Relaxed point defects in Mg3CdO4 (Pmn21)

Each is one defect in a periodic cell, named by the atoms that it adds and removes. Nearby atoms may have rearranged, and its site needn't be the most stable one. Unless it was free, the lattice is the bulk crystal's, which may come from another functional.

O in place of one Cd atom (Cd7Mg24O33, charge -1, atomic moments summing to 0.9 μB), loosely relaxed in r2SCAN:
64
Lattice="6.7048 5.798 -5.2691 6.7048 -5.798 -5.2691 -6.7048 5.798 -5.2691" pbc="T T T"
Cd 6.692 4.775 -13.171
O 3.355 6.678 -12.801
O 4.869 3.753 -12.533
O 8.544 3.809 -12.522
Mg 5.032 3.798 -10.572
Mg 8.379 3.804 -10.557
Cd 3.387 6.711 -10.568
Mg 1.691 9.636 -10.587
Cd 3.34 0.921 -10.533
Mg 6.703 0.905 -10.496
Cd 10.065 0.913 -10.514
Mg 1.655 3.829 -10.525
O 0 4.859 -10.467
O 6.701 4.823 -10.16
O 0.005 10.632 -10.156
O 1.542 1.974 -9.871
O 5.157 1.96 -9.893
O 8.257 1.961 -9.879
O 3.363 4.614 -9.891
O 1.577 7.79 -9.909
Mg 1.858 7.806 -7.989
Mg 10.041 -1.056 -7.934
Mg 3.378 -1.007 -7.921
Mg -1.66 1.928 -7.918
Mg 1.654 1.948 -7.905
Mg 5.013 1.945 -7.929
Mg 8.408 1.938 -7.921
Mg -3.298 4.763 -7.919
Mg 3.302 4.759 -7.922
Cd 6.7 4.816 -7.909
Mg -1.746 7.693 -7.941
Cd 6.708 -0.965 -7.674
O 3.356 0.92 -7.512
O -3.4 6.698 -7.511
O 3.385 6.695 -7.504
O -0.002 1.08 -7.262
O 6.707 1.231 -7.254
O 4.884 3.789 -7.264
O 8.517 3.792 -7.276
O -0.437 6.11 -7.257
O 4.838 -2.078 -7.234
O 8.564 -2.082 -7.228
O -1.937 3.659 -7.154
O 1.87 3.72 -7.183
O 0.11 7.485 -7.123
Mg 6.71 -4.812 -5.278
Mg 5.051 -1.969 -5.259
Cd 3.35 0.924 -5.268
Mg 0.002 0.97 -5.3
Mg 6.714 0.992 -5.282
Mg -1.619 3.839 -5.261
Mg 1.622 3.834 -5.269
Mg 5.029 3.822 -5.301
O 0.011 4.819 -4.653
O 5.165 -3.829 -4.614
O 3.349 -1.183 -4.619
O -1.53 1.96 -4.601
O 1.536 1.961 -4.618
O 5.163 1.987 -4.613
O -3.347 4.618 -4.609
O 3.352 4.604 -4.625
Mg 1.665 1.919 -2.658
Mg -1.658 1.915 -2.645
O 0.004 1.116 -1.974

Mg in place of one O atom (Cd8Mg25O31, charge +2), loosely relaxed in r2SCAN:
64
Lattice="6.7048 5.798 -5.2691 6.7048 -5.798 -5.2691 -6.7048 5.798 -5.2691" pbc="T T T"
Cd 6.736 4.866 -13.209
O 3.302 6.671 -12.796
O 8.546 3.847 -12.534
O 4.891 3.882 -12.535
Mg 1.837 3.952 -10.839
Mg 5.038 3.828 -10.569
Mg 8.386 3.832 -10.575
Cd 10.104 1.012 -10.525
Mg 6.653 1.096 -10.486
Mg 0.069 6.749 -10.513
Cd 3.347 6.755 -10.531
Mg 1.694 9.639 -10.531
Cd 2.93 1.19 -10.333
O 6.712 4.857 -10.192
O -0.01 10.611 -10.182
O 0.131 4.62 -9.972
O 5.038 1.98 -9.873
O 8.266 1.998 -9.866
O 3.373 4.664 -9.928
O 1.577 7.784 -9.857
Mg 0.407 2.784 -8.797
Mg 10.079 -1.015 -8.053
Cd 6.643 -0.966 -7.993
Mg 3.317 4.733 -7.955
Cd 6.701 4.707 -7.953
Mg 3.405 -1.022 -7.942
Mg 5.032 1.885 -7.9
Mg 8.367 1.916 -7.906
Mg -3.348 4.729 -7.859
Mg -1.692 7.827 -7.853
Mg 1.729 7.803 -7.9
Mg -1.802 1.869 -7.823
Cd -0.084 5.154 -7.658
O -3.332 6.705 -7.649
O 8.501 -2.028 -7.493
O 3.357 6.692 -7.491
O 1.666 3.698 -7.385
O 4.923 -2.084 -7.259
O 3.518 0.81 -7.26
O 0.067 1.276 -7.334
O 4.855 3.732 -7.273
O -1.712 3.752 -7.311
O 6.722 1.073 -7.216
O 8.52 3.736 -7.22
O 0.026 7.164 -7.162
Mg 1.936 1.791 -6.94
Mg 6.713 -4.969 -5.538
Mg 5.066 -2.014 -5.316
Mg -0.066 0.983 -5.271
Mg 5.056 3.783 -5.32
Mg -1.704 3.91 -5.32
Mg 1.655 3.942 -5.293
Cd 3.599 0.751 -4.963
O -0.012 4.918 -4.975
O 1.638 1.963 -4.911
O -1.558 2.053 -4.693
O 3.379 4.668 -4.741
O -3.351 4.753 -4.656
O 3.399 -1.351 -4.557
O 5.462 -3.806 -4.518
O 5.284 1.993 -4.543
Mg 1.711 1.892 -2.821
Mg -1.701 1.906 -2.737
O 0.012 1.089 -2.193

Mg in place of one O atom (Cd8Mg25O31, charge +4), loosely relaxed in r2SCAN:
64
Lattice="6.7048 5.798 -5.2691 6.7048 -5.798 -5.2691 -6.7048 5.798 -5.2691" pbc="T T T"
Cd 6.741 4.833 -13.168
O 3.227 6.607 -12.696
O 4.867 3.898 -12.535
O 8.571 3.867 -12.529
Mg 1.733 4.237 -10.842
Cd 3.611 0.82 -10.648
Cd 10.032 0.998 -10.555
Mg 8.394 3.848 -10.576
Mg 5.031 3.871 -10.577
Mg 0.023 6.769 -10.505
Mg 1.681 9.602 -10.54
Mg 6.74 1.161 -10.44
Cd 3.352 6.743 -10.44
O 6.718 4.851 -10.192
O 0.006 10.591 -10.142
O 0.058 4.649 -9.911
O 3.333 4.601 -9.902
O 5.123 2.048 -9.831
O 8.317 2.042 -9.801
O 1.549 7.76 -9.846
Mg 0.046 2.989 -8.558
Mg 3.419 -1.03 -7.954
Cd 6.644 -0.968 -8.033
Mg 10.03 -1.046 -8.034
Cd 6.737 4.696 -7.967
Mg 5.036 1.921 -7.867
Mg -3.299 4.676 -7.925
Mg 3.316 4.723 -7.94
Mg 1.753 7.841 -7.901
Mg -1.679 7.882 -7.901
Mg -1.879 1.739 -7.807
Mg 8.356 1.908 -7.847
Cd -0.024 5.312 -7.586
O -3.306 6.69 -7.569
O 3.37 6.695 -7.504
O 8.471 -2.083 -7.414
O 3.468 0.847 -7.396
O 0.042 1.268 -7.364
O -1.596 3.704 -7.396
O 1.617 3.722 -7.405
O 4.939 -2.083 -7.287
O 6.7 1.051 -7.203
O 8.565 3.744 -7.215
O 4.875 3.768 -7.249
O 0.023 7.298 -7.109
Mg 1.895 1.814 -6.999
Mg 6.426 -5.067 -5.546
Mg 5.039 -2.011 -5.356
Mg -1.628 3.808 -5.372
Mg -0.037 0.951 -5.305
Mg 5.038 3.789 -5.302
Mg 1.656 3.937 -5.319
Cd 3.589 0.759 -5.09
O -0.016 4.956 -5.022
O 1.647 1.96 -4.927
O -1.519 2 -4.697
O -3.302 4.618 -4.677
O 3.359 4.677 -4.724
O 3.403 -1.299 -4.598
O 5.232 1.993 -4.562
O 5.417 -3.793 -4.501
Mg 1.704 1.872 -2.834
Mg -1.67 1.904 -2.744
O 0.039 1.086 -2.122

Mg in place of one O atom (Cd8Mg25O31, charge +3, atomic moments summing to 0.4 μB), loosely relaxed in r2SCAN:
64
Lattice="6.7048 5.798 -5.2691 6.7048 -5.798 -5.2691 -6.7048 5.798 -5.2691" pbc="T T T"
Cd 6.743 4.838 -13.19
O 3.239 6.625 -12.73
O 4.878 3.896 -12.534
O 8.575 3.872 -12.533
Mg 1.766 4.022 -10.797
Mg 5.036 3.846 -10.572
Mg 8.395 3.842 -10.574
Cd 3.212 1.028 -10.522
Cd 10.072 0.993 -10.548
Mg 6.691 1.135 -10.453
Cd 3.337 6.73 -10.471
Mg 0.048 6.752 -10.514
Mg 1.7 9.621 -10.545
O 6.716 4.848 -10.184
O 0.014 10.609 -10.165
O 5.07 2.008 -9.86
O 0.079 4.642 -9.931
O 3.348 4.616 -9.91
O 1.559 7.777 -9.852
O 8.297 2.018 -9.836
Mg 0.111 2.95 -8.605
Mg 3.426 -1.021 -7.971
Cd 6.656 -0.966 -8.014
Mg 10.037 -1.04 -8.028
Mg 5.03 1.909 -7.892
Mg 8.356 1.912 -7.878
Mg -3.292 4.699 -7.895
Mg 3.319 4.723 -7.947
Cd 6.726 4.703 -7.947
Mg 1.75 7.84 -7.904
Mg -1.687 7.86 -7.872
Mg -1.865 1.763 -7.812
Cd -0.019 5.286 -7.602
O -3.311 6.694 -7.574
O 3.359 6.692 -7.508
O 8.478 -2.074 -7.434
O -1.585 3.706 -7.401
O 1.634 3.715 -7.393
O 4.936 -2.082 -7.284
O 3.49 0.831 -7.343
O 0.035 1.26 -7.347
O 4.868 3.751 -7.256
O 6.702 1.066 -7.216
O 8.565 3.74 -7.227
O 0.032 7.274 -7.123
Mg 1.902 1.796 -7.01
Mg 6.627 -4.982 -5.509
Mg -1.649 3.859 -5.368
Mg 5.041 -2.011 -5.347
Mg -0.055 0.959 -5.292
Mg 5.056 3.795 -5.306
Mg 1.666 3.925 -5.31
Cd 3.596 0.765 -5.052
O 0.003 4.937 -5.009
O 1.641 1.951 -4.927
O -1.543 2.025 -4.706
O -3.307 4.688 -4.694
O 3.37 4.665 -4.72
O 3.403 -1.308 -4.578
O 5.412 -3.805 -4.512
O 5.26 1.994 -4.548
Mg 1.709 1.871 -2.827
Mg -1.68 1.901 -2.744
O 0.027 1.085 -2.149

Cd in place of one O atom (Cd9Mg24O31, charge +2), loosely relaxed in r2SCAN:
64
Lattice="6.7048 5.798 -5.2691 6.7048 -5.798 -5.2691 -6.7048 5.798 -5.2691" pbc="T T T"
Cd 6.638 4.845 -13.131
O 3.305 6.782 -12.737
O 4.741 3.791 -12.356
O 8.426 3.779 -12.438
Mg 3.143 2.948 -11.223
Cd 9.994 0.998 -10.538
Mg 0.004 1.06 -10.522
Mg 6.631 1.06 -10.538
Mg 8.367 3.891 -10.478
Cd 3.31 6.749 -10.494
Mg 1.612 9.609 -10.505
Mg 5.224 4.006 -10.404
Cd 1.012 4.288 -10.307
Cd 3.368 0.571 -10.246
O -0.03 10.691 -10.106
O 1.685 2.043 -9.995
O 4.982 2.08 -9.971
O 6.802 4.981 -10.046
O 3.358 4.564 -9.937
O 1.484 7.783 -9.852
O 8.177 2.048 -9.846
Mg 10.017 -0.901 -7.958
Mg 1.656 1.99 -7.972
Mg 4.957 1.984 -7.959
Cd 6.649 -0.934 -7.894
Mg -1.729 1.991 -7.871
Mg 8.356 2.003 -7.888
Mg 3.296 4.788 -7.938
Cd -0.078 4.9 -7.919
Mg 1.633 7.743 -7.887
Mg -1.705 7.778 -7.898
Mg 3.299 -1.09 -7.802
Mg -3.398 4.905 -7.837
Cd 6.693 4.901 -7.786
O 3.314 0.899 -7.586
O 3.303 6.726 -7.518
O -0.016 1.171 -7.292
O 6.635 1.186 -7.263
O 1.748 3.814 -7.255
O 4.86 3.81 -7.275
O 4.885 -2.015 -7.156
O 8.527 -1.999 -7.202
O 8.501 3.843 -7.19
O -1.86 3.858 -7.212
O -3.428 6.921 -7.247
O -0.061 6.976 -7.228
Cd 3.293 1.028 -5.329
Mg 0.017 1.066 -5.316
Mg 6.612 1.208 -5.314
Mg -1.661 3.78 -5.258
Mg 1.622 3.919 -5.299
Mg 4.972 3.924 -5.304
Mg 4.841 -2.014 -5.222
O -0.068 4.911 -4.831
O 5.13 -3.793 -4.564
O -1.552 1.954 -4.605
O 1.525 2.079 -4.625
O 5.068 2.083 -4.584
O 3.303 4.701 -4.622
O 3.315 -1.039 -4.547
O -3.369 4.368 -4.47
Mg 1.557 1.96 -2.693
Mg -1.734 1.943 -2.641
O -0.059 1.201 -1.941

Cd in place of one O atom (Cd9Mg24O31, charge +4), loosely relaxed in r2SCAN:
64
Lattice="6.7048 5.798 -5.2691 6.7048 -5.798 -5.2691 -6.7048 5.798 -5.2691" pbc="T T T"
Cd 6.728 4.806 -13.146
O 3.297 6.641 -12.711
O 8.548 3.818 -12.516
O 4.861 3.86 -12.514
Mg 1.757 4.396 -11
Cd 3.574 0.826 -10.638
Cd 9.989 1.004 -10.575
Mg 8.373 3.836 -10.569
Mg 5.003 3.86 -10.561
Mg 6.724 1.137 -10.466
Mg 0.02 6.811 -10.511
Cd 3.384 6.766 -10.455
Mg 1.67 9.603 -10.525
O 6.694 4.838 -10.191
O 0.053 4.749 -10.091
O -0.004 10.577 -10.12
O 3.29 4.6 -9.905
O 1.569 7.758 -9.86
O 5.114 2.032 -9.839
O 8.284 2.033 -9.803
Cd 0.468 2.868 -8.881
Mg 10.098 -1.01 -8.067
Cd 6.585 -0.932 -8.024
Cd 6.742 4.694 -7.983
Mg 3.375 -1.03 -7.923
Mg 5.038 1.921 -7.871
Mg 3.347 4.747 -7.931
Mg -1.671 7.847 -7.885
Mg 1.739 7.793 -7.912
Mg -1.802 1.832 -7.821
Mg 8.382 1.911 -7.85
O -3.33 6.699 -7.558
O 8.48 -2.015 -7.535
Cd -0.102 5.157 -7.539
O 3.386 6.703 -7.514
O 3.471 0.848 -7.358
O 4.909 -2.07 -7.286
O 0.072 1.211 -7.311
O -1.727 3.733 -7.307
O 1.74 3.745 -7.277
O 4.896 3.771 -7.262
O 6.714 1.08 -7.206
O 8.531 3.746 -7.199
O 0.025 7.182 -7.151
Mg 1.916 1.813 -6.887
Mg 6.358 -5.128 -5.59
Mg 5.015 -1.996 -5.358
Mg -0.042 0.944 -5.256
Mg -1.675 3.82 -5.316
Mg 5.038 3.781 -5.315
Mg 1.661 3.942 -5.204
Cd 3.599 0.744 -5.048
O -0.036 4.94 -4.998
O 1.647 1.948 -4.876
O -1.51 2.011 -4.667
O 3.395 4.696 -4.739
O 5.351 -3.828 -4.574
O 3.378 -1.308 -4.579
O 5.224 2.005 -4.551
O -3.344 4.642 -4.635
Mg 1.705 1.897 -2.817
Mg -1.673 1.922 -2.727
Mg 3.352 -1.109 -2.634
O 0.041 1.096 -2.129

Cd in place of one O atom (Cd9Mg24O31, charge +3, atomic moments summing to 0.6 μB), loosely relaxed in r2SCAN:
64
Lattice="6.7048 5.798 -5.2691 6.7048 -5.798 -5.2691 -6.7048 5.798 -5.2691" pbc="T T T"
Cd 6.641 4.846 -13.123
O 3.308 6.782 -12.747
O 4.733 3.794 -12.359
O 8.434 3.783 -12.439
Mg 3.172 2.923 -11.242
Mg 0.007 1.04 -10.527
Cd 9.992 0.992 -10.529
Mg 6.627 1.097 -10.537
Mg 8.351 3.901 -10.482
Cd 3.331 6.76 -10.514
Mg 1.613 9.604 -10.496
Mg 5.217 4.02 -10.411
Cd 3.375 0.563 -10.245
Cd 1.097 4.224 -10.241
O -0.029 10.678 -10.094
O 1.678 2.041 -9.987
O 4.965 2.092 -9.983
O 6.793 4.986 -10.043
O 8.183 2.056 -9.855
O 3.343 4.571 -9.933
O 1.484 7.748 -9.859
Cd 6.665 -0.945 -7.95
Mg 10.009 -0.899 -7.953
Mg 1.66 1.959 -7.968
Mg 4.951 1.987 -7.971
Mg -1.724 1.977 -7.877
Mg 8.366 2.005 -7.902
Mg 3.33 4.804 -7.934
Mg -1.714 7.787 -7.913
Mg 1.648 7.753 -7.89
Mg 3.304 -1.088 -7.804
Mg -3.42 4.909 -7.838
Cd 6.696 4.896 -7.785
Cd -0.075 4.901 -7.662
O 3.319 0.896 -7.594
O 3.309 6.733 -7.504
O -0.015 1.175 -7.282
O 6.637 1.162 -7.298
O 1.762 3.811 -7.297
O 4.865 3.803 -7.267
O 4.912 -1.998 -7.161
O 8.507 -1.988 -7.169
O -1.881 3.846 -7.227
O 8.495 3.832 -7.18
O -3.431 6.926 -7.24
O -0.06 7.002 -7.244
Mg 6.597 1.31 -5.377
Mg 4.752 -2.061 -5.25
Cd 3.279 1.028 -5.34
Mg 0.017 1.067 -5.307
Mg -1.683 3.767 -5.258
Mg 1.641 3.909 -5.306
Mg 4.966 3.936 -5.298
O -0.069 4.917 -4.908
O 5.152 -3.786 -4.565
O -1.55 1.956 -4.598
O 1.525 2.089 -4.621
O 5.051 2.084 -4.594
O 3.296 4.702 -4.619
O 3.304 -1.029 -4.545
O -3.375 4.363 -4.467
Mg 1.548 1.959 -2.688
Mg -1.726 1.941 -2.638
O -0.059 1.193 -1.939

One interstitial Mg atom (Cd20Mg61O80, charge +2), relaxed in r2SCAN:
161
Lattice="-13.4097 0 0 -6.7048 -5.798 10.5382 -6.7048 11.596 5.2691" pbc="T T T"
Mg -10.068 -1.017 2.604
Cd -6.705 -0.964 2.622
Mg -3.341 -1.017 2.604
Mg -15.088 1.961 2.634
Mg -11.73 1.962 2.634
Mg -10.02 4.746 2.639
Mg -3.389 4.746 2.641
Cd -13.409 -0.936 2.663
Mg -8.406 1.947 2.651
Mg -5.002 1.948 2.651
Cd -13.41 4.847 2.658
Cd -6.705 4.852 2.67
O -10.071 0.921 3.029
O -3.338 0.92 3.03
O -16.899 6.654 3.132
O -9.92 6.654 3.131
O -6.704 1.133 3.24
O -13.409 1.174 3.303
O -15.218 3.817 3.301
O -11.601 3.819 3.301
O -8.494 3.774 3.318
O -4.916 3.775 3.318
O -6.705 6.963 3.316
Mg -8.374 -1.944 5.232
Mg -5.036 -1.944 5.232
Mg -6.705 1.004 5.22
Mg -13.41 6.826 5.227
Mg -15.069 9.66 5.226
Mg -11.75 9.66 5.225
Mg -15.074 -1.939 5.274
Mg -11.746 -1.939 5.274
Cd -16.747 0.957 5.278
Mg -13.41 1.019 5.272
Cd -10.072 0.956 5.278
Mg -8.366 3.84 5.266
Mg -5.044 3.84 5.266
Mg -15.08 3.852 5.266
Mg -11.74 3.852 5.266
Mg -6.705 6.824 5.272
Mg -18.447 9.66 5.274
Mg -8.372 9.659 5.274
Cd -16.835 6.721 5.403
Cd -9.984 6.721 5.403
O -6.705 -0.928 5.639
O -13.41 4.899 5.631
O -13.409 10.755 5.552
O -13.41 -0.922 5.684
O -6.705 4.88 5.674
O -20.115 10.684 5.667
O -16.772 -1.15 5.921
O -10.048 -1.151 5.921
O -14.95 2.018 5.945
O -11.869 2.017 5.945
O -8.24 1.994 5.911
O -5.171 1.994 5.911
O -16.769 4.615 5.946
O -10.051 4.615 5.946
O -14.967 7.811 5.857
O -11.852 7.811 5.856
O -16.736 10.446 5.887
O -10.084 10.445 5.887
O -18.602 7.831 5.981
O -8.218 7.831 5.98
Mg -18.43 -3.846 7.898
Mg -8.39 -3.846 7.899
Mg -15.147 -3.716 7.917
Mg -11.672 -3.717 7.918
Mg -16.799 -0.96 7.886
Mg -10.021 -0.961 7.886
Cd -6.705 -0.96 7.884
Cd -13.41 -0.915 7.937
Mg -18.448 1.959 7.865
Mg -15.097 1.965 7.908
Mg -11.722 1.964 7.907
Mg -8.372 1.958 7.865
Cd -20.115 4.846 7.883
Mg -16.756 4.777 7.906
Cd -13.41 4.848 7.902
Mg -10.064 4.777 7.906
Mg -18.456 7.747 7.943
Mg -15.097 7.747 7.857
Mg -11.721 7.746 7.856
Mg -8.362 7.747 7.942
O -16.792 0.975 8.34
O -10.027 0.973 8.34
O -16.766 6.726 8.285
O -10.052 6.726 8.285
O -13.409 6.964 8.521
O -15.216 9.587 8.522
O -11.602 9.587 8.522
O -6.705 -4.642 8.559
O -18.311 -1.996 8.566
O -8.508 -1.996 8.567
O -15.256 -1.899 8.586
O -11.564 -1.899 8.587
O -20.114 1.163 8.57
O -13.41 1.193 8.578
O -18.319 3.793 8.573
O -15.211 3.806 8.582
O -11.608 3.806 8.581
O -8.501 3.793 8.574
O -20.114 6.9 8.648
O -21.92 9.591 8.578
O -18.308 9.592 8.578
O -13.41 -4.283 8.688
Mg -20.115 -4.767 10.53
Mg -18.447 -1.94 10.53
Mg -15.095 -1.879 10.545
Mg -11.725 -1.878 10.546
Mg -8.374 -1.94 10.531
Mg -20.114 0.966 10.502
Mg -13.41 1.046 10.539
Mg -21.865 3.889 10.501
Mg -18.364 3.889 10.5
Mg -15.056 3.878 10.542
Mg -11.764 3.878 10.542
Cd -16.752 6.79 10.548
Mg -13.41 6.833 10.51
Cd -10.068 6.789 10.548
Cd -16.771 -4.817 10.575
Cd -10.05 -4.818 10.575
Cd -16.775 0.991 10.563
Cd -10.046 0.991 10.562
Mg -20.115 6.764 10.611
Mg -13.41 -4.618 10.657
O -20.115 -0.922 10.964
O -13.41 -0.887 10.961
O -13.41 4.901 10.966
O -18.578 -3.772 11.21
O -8.244 -3.772 11.21
O -15.004 -3.712 11.239
O -11.816 -3.712 11.239
O -16.793 -1.094 11.21
O -10.028 -1.094 11.211
O -14.971 2.033 11.217
O -11.85 2.032 11.217
O -20.115 4.727 11.195
O -16.742 4.675 11.193
O -10.079 4.674 11.193
O -21.652 7.798 11.229
O -18.578 7.797 11.23
O -14.952 7.82 11.199
O -11.868 7.82 11.199
O -21.571 2.08 11.352
O -18.659 2.08 11.352
Mg -20.115 3.031 12.403
Mg -15.052 1.957 13.182
Mg -11.768 1.956 13.182
Mg -23.431 4.794 13.156
Mg -16.798 4.794 13.155
Cd -13.409 4.844 13.222
Mg -22.017 1.81 13.335
Mg -18.212 1.809 13.337
Cd -20.114 5.296 13.555
O -23.433 6.732 13.586
O -16.795 6.731 13.587
O -20.115 1.291 13.741
O -21.751 3.761 13.712
O -18.477 3.761 13.712
O -15.264 3.793 13.843
O -11.555 3.792 13.843

One O vacancy (Cd20Mg60O79, charge +2), loosely relaxed in r2SCAN:
159
Lattice="-13.4097 0 0 -6.7048 -5.798 10.5382 -6.7048 11.596 5.2691" pbc="T T T"
Cd -13.409 -1.331 2.515
Mg -15.494 2.137 2.504
Mg -11.325 2.137 2.503
Mg -10.034 -1.025 2.616
Mg -3.375 -1.025 2.616
Mg -8.325 1.928 2.647
Mg -5.085 1.928 2.647
Cd -6.704 4.854 2.628
Cd -6.704 -0.983 2.658
Mg -10.042 4.842 2.662
Mg -3.367 4.842 2.662
Cd -13.41 4.882 2.659
O -9.994 0.904 3.069
O -3.415 0.904 3.07
O -6.705 1.116 3.322
O -15.216 3.816 3.328
O -11.602 3.816 3.327
O -8.519 3.779 3.28
O -4.889 3.778 3.281
O -13.409 6.965 3.303
O -6.704 6.951 3.266
Mg -6.704 6.832 5.246
Mg -18.423 9.64 5.206
Mg -8.396 9.64 5.207
Mg -8.367 -1.962 5.261
Mg -5.042 -1.963 5.261
Mg -15.087 -1.949 5.291
Mg -11.733 -1.949 5.291
Cd -16.796 0.932 5.329
Cd -10.024 0.932 5.328
Mg -6.705 1.005 5.284
Mg -15.08 3.863 5.296
Mg -11.739 3.864 5.295
Mg -8.362 3.858 5.26
Mg -5.047 3.857 5.26
Cd -16.774 6.776 5.29
Mg -13.41 6.817 5.272
Cd -10.045 6.776 5.29
Mg -15.072 9.65 5.264
Mg -11.748 9.65 5.264
O -13.41 -0.944 5.731
O -6.705 -0.935 5.676
O -13.41 4.87 5.675
O -6.704 4.893 5.659
O -20.114 10.672 5.666
O -13.41 10.673 5.68
O -16.77 -1.168 5.941
O -10.05 -1.167 5.94
O -8.24 2.019 5.94
O -5.17 2.019 5.94
O -16.773 4.66 5.911
O -10.046 4.66 5.91
O -18.584 7.837 5.95
O -14.958 7.809 5.929
O -11.861 7.809 5.928
O -8.235 7.837 5.95
O -16.772 10.442 5.921
O -10.047 10.441 5.921
O -14.995 2.015 5.956
O -11.826 2.015 5.954
Mg -13.411 0.958 6.056
Mg -18.44 -3.86 7.874
Mg -15.111 -3.881 7.888
Mg -11.708 -3.881 7.888
Mg -8.381 -3.859 7.874
Mg -16.791 -1.035 7.906
Mg -10.029 -1.034 7.905
Cd -6.705 -0.957 7.917
Mg -18.453 1.952 7.907
Mg -15.194 1.973 7.948
Mg -11.625 1.974 7.946
Mg -8.366 1.952 7.906
Mg -16.774 4.791 7.886
Cd -13.409 4.849 7.927
Mg -10.044 4.791 7.885
Cd -20.114 4.865 7.916
Mg -18.396 7.718 7.907
Mg -15.088 7.74 7.892
Mg -11.729 7.74 7.892
Mg -8.421 7.717 7.907
Cd -13.411 -1.154 8.048
O -16.801 0.902 8.328
O -10.018 0.903 8.327
O -13.41 1.094 8.323
O -16.748 6.719 8.308
O -10.069 6.718 8.308
O -13.409 6.951 8.545
O -13.41 -4.629 8.56
O -6.705 -4.648 8.559
O -15.28 -2.055 8.603
O -11.541 -2.054 8.602
O -18.324 -2.033 8.574
O -8.496 -2.032 8.575
O -20.114 1.14 8.571
O -18.312 3.795 8.558
O -15.227 3.806 8.56
O -11.59 3.805 8.559
O -8.506 3.795 8.558
O -20.114 6.991 8.555
O -21.943 9.596 8.591
O -18.286 9.597 8.59
O -15.221 9.576 8.569
O -11.598 9.576 8.569
Mg -13.41 0.989 10.404
Cd -16.74 -4.875 10.501
Cd -10.08 -4.875 10.502
Mg -20.115 -4.791 10.505
Mg -13.41 -4.79 10.527
Mg -18.469 -1.95 10.519
Mg -8.351 -1.949 10.52
Mg -20.115 1.016 10.537
Mg -21.773 3.848 10.523
Mg -18.455 3.848 10.523
Mg -15.084 3.853 10.52
Mg -11.734 3.853 10.519
Mg -20.113 6.816 10.526
Mg -13.409 6.806 10.506
Mg -15.11 -1.972 10.566
Mg -11.71 -1.972 10.565
Cd -16.797 0.923 10.584
Cd -10.023 0.924 10.583
Cd -16.757 6.74 10.56
Cd -10.06 6.74 10.56
O -13.41 -0.944 10.877
O -20.114 4.88 10.938
O -13.409 4.862 10.913
O -20.115 -0.931 10.96
O -14.94 1.975 11.114
O -11.88 1.975 11.114
O -18.583 -3.814 11.229
O -14.963 -3.813 11.223
O -11.857 -3.812 11.223
O -8.237 -3.813 11.23
O -16.795 -1.193 11.241
O -10.025 -1.193 11.241
O -21.653 2.009 11.211
O -18.576 2.009 11.211
O -16.767 4.63 11.181
O -10.051 4.629 11.18
O -21.659 7.804 11.201
O -18.568 7.804 11.201
O -14.947 7.794 11.19
O -11.872 7.793 11.189
Mg -15.074 1.948 13.102
Mg -11.745 1.948 13.102
Mg -23.467 4.768 13.138
Mg -16.761 4.768 13.139
Mg -21.794 1.969 13.175
Mg -18.434 1.969 13.175
Cd -20.114 4.85 13.187
Cd -13.409 4.857 13.151
O -23.48 0.964 13.565
O -16.748 0.965 13.566
O -23.484 6.706 13.557
O -16.744 6.706 13.558
O -21.925 3.807 13.841
O -18.303 3.807 13.841
O -15.207 3.781 13.792
O -11.611 3.781 13.791
